Relaxed crystal structures

InMoN2 (P42/mmc), relaxed in r2SCAN:
{"group": "P4_2/mmc", "cell": {"a": 3.222, "c": 12.476}, "sites": [["In", "2a", 0, 0, 0], ["Mo", "2f", 0.5, 0.5, 0.25], ["N", "4i", 0, 0.5, 0.1701]]}

InMoN2 (P63/mmc), relaxed in r2SCAN:
{"group": "P6_3/mmc", "cell": {"a": 2.953, "c": 12.578}, "sites": [["In", "2a", 0, 0, 0], ["Mo", "2d", "2/3", "1/3", 0.25], ["N", "4f", "1/3", "2/3", 0.1511]]}

InMoN2 (P63/mmc), relaxed in r2SCAN:
{"group": "P6_3/mmc", "cell": {"a": 2.958, "c": 13.587}, "sites": [["In", "2a", 0, 0, 0], ["Mo", "2c", "1/3", "2/3", 0.25], ["N", "4e", 0, 0, 0.1631]]}

InMoN2 (C2/m), relaxed in r2SCAN:
{"group": "C2/m", "cell": {"a": 10.187, "b": 3.507, "c": 7.579, "beta": 110.09}, "sites": [["In", "4i", 0.1058, 0, 0.3929], ["Mo", "4i", 0.3515, 0, 0.9869], ["N", "4i", 0.2088, 0, 0.1311], ["N", "4i", 0.4868, 0, 0.8092]]}

In2Mo3N6 (P63/mcm), no spin, relaxed in r2SCAN:
{"group": "P6_3/mcm", "cell": {"a": 5.075, "c": 11.226}, "sites": [["In", "4d", "1/3", "2/3", 0], ["Mo", "6g", 0.3281, 0, 0.25], ["N", "12k", 0.6563, 0, 0.1372]]}

InMoN2 (P-31m), relaxed in r2SCAN:
{"group": "P-31m", "cell": {"a": 5.104, "c": 26.851}, "sites": [["In", "2c", "1/3", "2/3", 0], ["In", "4h", "1/3", "2/3", 0.2089], ["In", "6k", 0.3333, 0, 0.4371], ["Mo", "6k", 0.3279, 0, 0.104], ["Mo", "6k", 0.6701, 0, 0.3122], ["N", "6k", 0.6559, 0, 0.057], ["N", "6k", 0.6557, 0, 0.1508], ["N", "6k", 0.3425, 0, 0.2648], ["N", "6k", 0.3354, 0, 0.3566]]}

InMoN2 (P-3), relaxed in r2SCAN:
{"group": "P-3", "cell": {"a": 5.103, "c": 26.85}, "sites": [["In", "2d", "1/3", "2/3", 0], ["In", "2d", "1/3", "2/3", 0.2088], ["In", "2c", 0, 0, 0.2089], ["In", "6g", 0.3334, 0, 0.4371], ["Mo", "6g", 0.3332, 0.0028, 0.104], ["Mo", "6g", 0.6667, 0.0035, 0.3122], ["N", "6g", 0.6578, -0.001, 0.057], ["N", "6g", 0.6657, 0.9911, 0.1508], ["N", "6g", 0.3241, 0.9908, 0.2648], ["N", "6g", 0.3313, 0.998, 0.3566]]}

In2Mo3N6 (P63/mcm), no spin, relaxed in r2SCAN:
{"group": "P6_3/mcm", "cell": {"a": 5.062, "c": 11.323}, "sites": [["In", "4d", "1/3", "2/3", 0], ["Mo", "2a", 0, 0, 0.25], ["Mo", "4c", "1/3", "2/3", 0.25], ["N", "12k", 0.6645, 0, 0.1376]]}

InMoN2 (C2/m), relaxed in r2SCAN:
{"group": "C2/m", "cell": {"a": 5.086, "b": 8.806, "c": 14.358, "beta": 80.62}, "sites": [["In", "4g", 0, 0.3332, 0], ["In", "8j", 0.8005, 0.3384, 0.4028], ["Mo", "4i", 0.2377, 0, 0.1981], ["Mo", "8j", 0.7448, 0.1639, 0.1982], ["N", "4i", 0.6071, 0, 0.1082], ["N", "8j", 0.6218, 0.3282, 0.1088], ["N", "4i", 0.5294, 0, 0.2838], ["N", "8j", 0.5383, 0.3283, 0.2858]]}

InMoN2 (C2/m), no spin, relaxed in r2SCAN:
{"group": "C2/m", "cell": {"a": 5.088, "b": 8.801, "c": 27.316, "beta": 94.99}, "sites": [["In", "4g", 0, 0.3332, 0], ["In", "8j", 0.0962, 0.3332, 0.2063], ["In", "4i", 0.2335, 0, 0.4693], ["In", "8j", 0.2013, 0.33, 0.417], ["Mo", "4i", 0.3761, 0, 0.1029], ["Mo", "8j", 0.884, 0.164, 0.1029], ["Mo", "4i", 0.8156, 0, 0.3087], ["Mo", "8j", 0.8085, 0.3358, 0.3089], ["N", "4i", 0.6826, 0, 0.0564], ["N", "8j", 0.6983, 0.3281, 0.0564], ["N", "4i", 0.7257, 0, 0.1492], ["N", "8j", 0.7416, 0.3281, 0.1492], ["N", "4i", 0.4656, 0, 0.2622], ["N", "8j", 0.9506, 0.1718, 0.262], ["N", "4i", 0.5091, 0, 0.3544], ["N", "8j", 0.9933, 0.1705, 0.3537]]}

InMoN2 (P-3m1), relaxed in r2SCAN:
{"group": "P-3m1", "cell": {"a": 2.959, "c": 13.774}, "sites": [["In", "2c", 0, 0, 0.1172], ["Mo", "2d", "1/3", "2/3", 0.3596], ["N", "2c", 0, 0, 0.2746], ["N", "2c", 0, 0, 0.4501]]}

InMoN2 (C2/m), no spin, relaxed in r2SCAN:
{"group": "C2/m", "cell": {"a": 5.105, "b": 8.845, "c": 26.76, "beta": 93.66}, "sites": [["In", "4g", 0, 0.3334, 0], ["In", "8j", 0.0703, 0.3334, 0.2101], ["In", "4i", 0.4801, 0, 0.4396], ["In", "8j", 0.98, 0.1667, 0.4396], ["Mo", "4i", 0.3628, 0, 0.1046], ["Mo", "8j", 0.871, 0.1639, 0.1046], ["Mo", "4i", 0.7753, 0, 0.3139], ["Mo", "8j", 0.7698, 0.3352, 0.3139], ["N", "4i", 0.675, 0, 0.0573], ["N", "8j", 0.6913, 0.3279, 0.0573], ["N", "4i", 0.7065, 0, 0.1515], ["N", "8j", 0.7229, 0.3279, 0.1515], ["N", "4i", 0.4316, 0, 0.2663], ["N", "8j", 0.9178, 0.1713, 0.2663], ["N", "4i", 0.4552, 0, 0.3583], ["N", "8j", 0.9521, 0.1677, 0.3583]]}

InMoN2 (P-3m1), relaxed in r2SCAN+rVV10:
{"group": "P-3m1", "cell": {"a": 2.951, "c": 13.715}, "sites": [["In", "2c", 0, 0, 0.116], ["Mo", "2d", "1/3", "2/3", 0.3591], ["N", "2c", 0, 0, 0.2737], ["N", "2c", 0, 0, 0.4499]]}

InMoN2 (C2/m), relaxed in r2SCAN+rVV10:
{"group": "C2/m", "cell": {"a": 5.09, "b": 8.823, "c": 26.671, "beta": 93.69}, "sites": [["In", "4g", 0, 0.3334, 0], ["In", "8j", 0.0709, 0.3334, 0.2102], ["In", "4i", 0.4809, 0, 0.4399], ["In", "8j", 0.9809, 0.1666, 0.4399], ["Mo", "4i", 0.3631, 0, 0.1047], ["Mo", "8j", 0.8713, 0.1639, 0.1047], ["Mo", "4i", 0.7762, 0, 0.3141], ["Mo", "8j", 0.7708, 0.3351, 0.3141], ["N", "4i", 0.6759, 0, 0.0572], ["N", "8j", 0.691, 0.3283, 0.0572], ["N", "4i", 0.7077, 0, 0.1518], ["N", "8j", 0.7229, 0.3282, 0.1518], ["N", "4i", 0.4315, 0, 0.2663], ["N", "8j", 0.919, 0.1709, 0.2663], ["N", "4i", 0.4564, 0, 0.3587], ["N", "8j", 0.9533, 0.1677, 0.3588]]}
